Relaxed surfaces of BiInSi4Nb12C6 (P-6)

Miller indices refer to the conventional cell with roughly a = 5.6 Å, c = 12.9 Å. A slab's termination, or an adsorbate's site, needn't be the most stable one. Unless it was free, the lattice is the bulk crystal's, which may come from another functional.

A (0001) slab (1 Bi, 6 C, 1 In, 12 Nb and 4 Si atoms), relaxed in r2SCAN with the first 9 atoms held:
24
Lattice="5.622 0 0 -2.811 4.8688 0 0 0 25.4526" pbc="T T F"
C 0.913 1.634 10.767
C -1.852 3.262 10.767
C 0.94 4.842 10.767
Nb 0 0 11.959
Nb 2.811 1.623 11.98
Nb 0 3.246 11.959
Si 1.871 0.008 13.842
Si 4.679 1.616 13.842
Si 1.883 3.245 13.842
Bi 0 0 7.069
In 0 3.246 7.066
Si 2.811 1.623 7.704
Nb 1.866 0.042 9.615
Nb 4.652 1.595 9.615
Nb 1.914 3.231 9.615
Nb 0 0 15.718
Nb 2.811 1.623 15.719
Nb 0 3.246 15.716
C 3.747 0 16.943
C 0.938 1.623 16.943
C -1.874 3.245 16.943
Nb -0.936 1.623 18.02
Nb 1.873 3.246 18.02
Nb -0.937 4.868 18.02

A (0001) slab (2 Bi, 12 C, 2 In, 24 Nb and 8 Si atoms), relaxed in r2SCAN:
48
Lattice="5.622 0 0 0 9.7376 0 0 0 27.6838" pbc="T T F"
Bi 5.61 0.303 7.25
In 2.243 8.032 7.307
Si 0.104 6.311 7.732
Nb 4.689 1.645 9.645
Nb 1.882 3.242 9.647
Nb 4.706 4.887 9.616
Nb 4.728 8.087 9.555
Nb 1.914 0.035 9.666
Nb 1.886 6.445 9.67
C 0.962 8.114 10.739
C 3.799 0.008 10.752
C 0.938 1.639 10.755
C 3.717 3.25 10.764
C 0.936 4.848 10.774
C 3.811 6.48 10.762
Nb 2.826 1.622 11.99
Nb 0.003 3.247 11.968
Nb 2.832 4.862 11.989
Nb 0.026 6.496 11.978
Nb 2.858 8.106 11.966
Nb 0.021 9.728 11.964
Si 4.709 1.626 13.843
Si 1.891 3.25 13.848
Si 1.898 6.495 13.841
Si 4.702 8.118 13.836
Si 1.896 9.725 13.832
Si 4.707 4.857 13.852
Nb 2.837 1.628 15.706
Nb 0.047 3.237 15.718
Nb 2.832 4.859 15.72
Nb 0.015 6.491 15.694
Nb 2.814 8.116 15.716
Nb 0.021 9.731 15.695
C 1 1.611 16.921
C 3.773 3.245 16.945
C 0.988 4.876 16.932
C 3.749 6.508 16.929
C 0.906 8.119 16.92
C 3.747 9.716 16.909
Nb 4.697 1.576 18.013
Nb 4.725 4.904 18.018
Nb 1.878 6.514 18.038
Nb 4.693 8.111 18.037
Nb 1.895 0.018 18.068
Nb 1.917 3.218 18.129
Si 2.915 1.442 19.951
In 5.054 3.163 20.377
Bi 2.799 5.172 20.433
